Relaxed structures: Fm-3m Cu(100) on P-43m Cu3NbS4(100)

10 cells of Cu(100) on 2 of Cu3NbS4(100), with [021] along [011]; the film is strained by −3.5% and −3.5% in the plane and +4.2% along its normal. The learned potential PET-MAD placed the film on the substrate, for up to three pairs of terminations. DFT then relaxed up to 6 Å on each side of the interface, with the rest of the substrate held and the rest of the film rigid, and the same atoms of each slab alone.

The interface (Cu94Nb8S32), relaxed in r2SCAN+rVV10:
134
Lattice="5.4478 5.4478 0 -5.4478 5.4478 0 0 0 46.08" pbc="T T F"
Cu 2.723 2.729 6.586
S 1.376 1.378 7.746
S -1.334 4.114 7.749
S 1.337 6.786 7.747
S -1.372 9.522 7.745
Nb -2.721 2.725 8.93
Nb 2.727 2.726 9.114
Cu 0 2.785 9.078
Cu -2.665 5.447 9.076
Cu 2.659 5.452 9.078
Cu 0.005 8.108 9.08
S 4.041 6.854 10.33
S 1.407 9.488 10.33
S 1.392 4.055 10.434
S -1.394 6.839 10.436
Cu -2.723 2.725 11.727
Cu 2.723 2.725 11.8
S 1.389 1.389 13.152
S -1.389 4.059 13.152
S 4.058 4.059 13.152
S 1.389 6.837 13.152
Nb -2.724 2.724 14.486
Cu 0 2.724 14.486
Nb 2.724 2.724 14.486
Cu -2.724 5.448 14.486
Cu 2.724 5.448 14.486
Cu 0 8.172 14.486
S -1.389 1.389 15.821
S -4.059 4.059 15.821
S 1.389 4.059 15.821
S -1.389 6.837 15.821
Cu -2.724 2.724 17.21
Cu 2.724 2.724 17.21
S 1.389 1.389 18.6
S -1.389 4.059 18.6
S 4.058 4.059 18.6
S 1.389 6.837 18.6
Nb -2.724 2.724 19.934
Cu 0 2.724 19.934
Nb 2.724 2.724 19.934
Cu -2.724 5.448 19.934
Cu 2.724 5.448 19.934
Cu 0 8.172 19.934
S -1.389 1.389 21.269
S -4.059 4.059 21.269
S 1.389 4.059 21.269
S -1.389 6.837 21.269
Cu 2.69 2.695 22.631
Cu 2.714 8.161 22.682
S 4.007 4.014 23.886
S 1.386 6.855 23.935
S 1.386 1.408 23.953
S -1.435 3.978 24.051
Cu -2.851 5.393 25.139
Cu 2.687 5.426 25.051
Cu -0.004 8.193 25.072
Cu -0.026 2.613 25.247
Nb -2.723 8.169 25.383
Nb 2.684 8.118 25.545
S 4.181 6.507 26.423
S 1.115 9.662 26.427
S 1.315 4.22 26.481
S -1.217 6.764 26.461
Cu -1.044 4.459 26.741
Cu -2.956 3.688 28.362
Cu -0.815 2.605 28.452
Cu 2.49 3.656 28.474
Cu 3.57 5.859 28.542
Cu -0.788 8.015 28.514
Cu 0.296 10.204 28.525
Cu 1.37 1.495 28.641
Cu -1.884 5.87 28.599
Cu 1.411 6.964 28.633
Cu 0.353 4.782 28.669
Cu 4.121 4.202 30.338
Cu -0.265 0.95 30.396
Cu 0.835 3.119 30.42
Cu -1.354 4.209 30.362
Cu -3.516 5.298 30.396
Cu 1.975 5.303 30.421
Cu -0.235 6.41 30.439
Cu -2.426 7.503 30.406
Cu 3.025 7.512 30.398
Cu 0.851 8.592 30.386
Cu 1.386 1.491 32.299
Cu -0.793 2.586 32.285
Cu -2.973 3.675 32.278
Cu 2.485 3.668 32.287
Cu 0.303 4.764 32.278
Cu 3.571 5.849 32.281
Cu -1.884 5.857 32.279
Cu 1.397 6.947 32.304
Cu -0.784 8.038 32.285
Cu 0.295 10.214 32.274
Cu -0.244 0.951 34.167
Cu 0.845 3.13 34.167
Cu -1.334 4.219 34.167
Cu 4.114 4.219 34.167
Cu -3.513 5.309 34.167
Cu 1.935 5.309 34.167
Cu -0.244 6.398 34.167
Cu -2.423 7.488 34.167
Cu 3.025 7.488 34.167
Cu 0.845 8.577 34.167
Cu 1.39 1.495 36.001
Cu -0.789 2.585 36.001
Cu -2.968 3.675 36.001
Cu 2.48 3.675 36.001
Cu 0.301 4.764 36.001
Cu -1.879 5.854 36.001
Cu 3.569 5.854 36.001
Cu 1.39 6.943 36.001
Cu -0.789 8.033 36.001
Cu 0.301 10.212 36.001
Cu -0.246 0.948 37.846
Cu 0.844 3.127 37.846
Cu -1.336 4.217 37.846
Cu 4.112 4.217 37.846
Cu -3.515 5.306 37.846
Cu 1.933 5.306 37.846
Cu -0.246 6.396 37.846
Cu -2.425 7.486 37.846
Cu 3.023 7.486 37.846
Cu 0.844 8.575 37.846
Cu 1.389 1.492 39.647
Cu -0.79 2.582 39.647
Cu -2.969 3.671 39.647
Cu 2.479 3.671 39.647
Cu 0.3 4.761 39.647
Cu -1.879 5.85 39.647
Cu 3.568 5.85 39.647
Cu 1.389 6.94 39.647
Cu -0.79 8.029 39.647
Cu 0.3 10.208 39.647

The strained slab of Fm-3m Cu(100) alone (Cu70), relaxed in r2SCAN+rVV10:
70
Lattice="5.4478 5.4478 0 -5.4478 5.4478 0 0 0 24" pbc="T T F"
Cu 1.382 1.483 6.446
Cu -0.798 2.573 6.445
Cu -2.977 3.664 6.445
Cu 2.472 3.661 6.446
Cu 0.294 4.752 6.446
Cu -1.886 5.843 6.446
Cu 3.56 5.841 6.446
Cu 1.382 6.932 6.446
Cu -0.796 8.021 6.446
Cu 0.291 10.2 6.445
Cu -0.253 0.939 8.248
Cu 0.837 3.118 8.249
Cu -1.342 4.208 8.248
Cu 4.106 4.207 8.249
Cu -3.521 5.298 8.248
Cu 1.927 5.297 8.249
Cu -0.252 6.387 8.249
Cu -2.431 7.476 8.249
Cu 3.016 7.477 8.248
Cu 0.838 8.566 8.249
Cu 1.382 1.484 10.129
Cu -0.797 2.574 10.129
Cu -2.976 3.663 10.129
Cu 2.472 3.663 10.129
Cu 0.293 4.753 10.129
Cu -1.887 5.842 10.129
Cu 3.562 5.842 10.129
Cu 1.383 6.932 10.129
Cu -0.797 8.021 10.129
Cu 0.293 10.2 10.129
Cu -0.252 0.94 12.002
Cu 0.838 3.119 12.002
Cu -1.341 4.208 12.002
Cu 4.106 4.208 12.002
Cu -3.521 5.298 12.002
Cu 1.927 5.298 12.002
Cu -0.252 6.387 12.002
Cu -2.431 7.477 12.002
Cu 3.017 7.477 12.002
Cu 0.838 8.566 12.002
Cu 1.382 1.484 13.836
Cu -0.797 2.574 13.836
Cu -2.976 3.663 13.836
Cu 2.472 3.663 13.836
Cu 0.293 4.753 13.836
Cu -1.886 5.843 13.836
Cu 3.562 5.843 13.836
Cu 1.383 6.932 13.836
Cu -0.797 8.022 13.836
Cu 0.293 10.201 13.836
Cu -0.254 0.937 15.681
Cu 0.836 3.116 15.681
Cu -1.343 4.206 15.681
Cu 4.104 4.206 15.681
Cu -3.522 5.295 15.681
Cu 1.925 5.295 15.681
Cu -0.254 6.385 15.681
Cu -2.433 7.475 15.681
Cu 3.015 7.475 15.681
Cu 0.836 8.564 15.681
Cu 1.382 1.481 17.482
Cu -0.798 2.571 17.482
Cu -2.977 3.66 17.482
Cu 2.471 3.66 17.482
Cu 0.292 4.75 17.482
Cu -1.887 5.839 17.482
Cu 3.561 5.839 17.482
Cu 1.382 6.929 17.482
Cu -0.798 8.018 17.482
Cu 0.292 10.197 17.482
